Relaxed structures: Nb13Au3

One point defect at a time was put into Nb13Au3: Au vacancy (site 1 of 2); C interstitial. The perfect cell has 32 atoms. Its lattice was held, and the atoms relaxed.

Nb13Au3 (Pmmm), relaxed in PBEsol:
{"group": "Pmmm", "cell": {"a": 5.19, "b": 5.192, "c": 10.37}, "sites": [["Au", "1c", 0, 0, 0.5], ["Au", "2t", 0.5, 0.5, 0.2502], ["Nb", "1a", 0, 0, 0], ["Nb", "2o", 0.5, 0.2456, 0], ["Nb", "2p", 0.5, 0.2503, 0.5], ["Nb", "2r", 0, 0.5, 0.1267], ["Nb", "2r", 0, 0.5, 0.3778], ["Nb", "4w", 0.2476, 0, 0.25]]}

A neutral Au vacancy (site 1 of 2) in Nb13Au3 (Pmmm), 32-atom cell, relaxed in PBEsol:
{"group": "Fmmm", "cell": {"a": 10.379, "b": 10.384, "c": 20.74}, "sites": [["Au", "4a", 0, 0, 0], ["Au", "16j", 0.25, 0.25, 0.1254], ["Nb", "8i", 0, 0, 0.2533], ["Nb", "16k", 0.25, 0.1233, 0.25], ["Nb", "16m", 0, 0.2466, 0.4391], ["Nb", "16m", 0, 0.2484, 0.1864], ["Nb", "16n", 0.1233, 0, 0.1264], ["Nb", "16n", 0.1242, 0, 0.3797], ["Nb", "16o", 0.2403, 0.1252, 0.5]]}

A neutral Au vacancy (site 1 of 2) in Nb13Au3 (Pmmm), 32-atom cell, relaxed in r2SCAN:
{"group": "Fmmm", "cell": {"a": 10.467, "b": 10.469, "c": 20.914}, "sites": [["Au", "4a", 0, 0, 0], ["Au", "16j", 0.25, 0.25, 0.1255], ["Nb", "8i", 0, 0, 0.2532], ["Nb", "16k", 0.25, 0.1232, 0.25], ["Nb", "16m", 0, 0.2453, 0.4391], ["Nb", "16m", 0, 0.2471, 0.1863], ["Nb", "16n", 0.123, 0, 0.1267], ["Nb", "16n", 0.1242, 0, 0.38], ["Nb", "16o", 0.239, 0.1252, 0.5]]}

A neutral C interstitial in Nb13Au3 (Pmmm), 32-atom cell, relaxed in PBEsol:
33
Lattice="-5.1919 5.1897 0 5.1919 5.1897 0 0 -5.1897 -10.3698" pbc="T T T"
Nb -1.36 -2.574 -10.273
Nb 1.294 -2.648 -10.282
Nb 0.01 -0.152 -10.304
Nb -1.336 2.565 -10.331
Nb 0.012 5.155 -10.341
C -3.386 -1.182 -9.855
Nb 2.639 -0.026 -8.993
Nb -2.374 0.228 -8.854
Nb 0.21 3.899 -7.878
Nb 0.047 -1.309 -7.688
Nb -5.111 1.278 -7.745
Nb 0.092 1.27 -7.678
Au 2.69 2.559 -7.655
Au -2.503 2.682 -7.632
Nb 2.643 0.017 -6.382
Nb -2.553 -0.009 -6.312
Au 0.023 5.131 -5.176
Au 0.041 -0.007 -5.109
Nb -3.861 2.568 -5.11
Nb -1.267 2.569 -5.1
Nb 1.324 2.576 -5.117
Nb 3.935 2.582 -5.102
Nb -2.579 5.099 -3.865
Nb 2.602 5.128 -3.833
Nb -0.059 6.383 -2.594
Nb -0.031 9.005 -2.584
Nb -0.011 1.209 -2.471
Au -2.607 2.502 -2.53
Au 2.568 2.501 -2.544
Nb -0.027 3.818 -2.546
Nb 2.602 5.076 -1.271
Nb -2.595 5.138 -1.243
Nb 1.138 7.409 -0.032
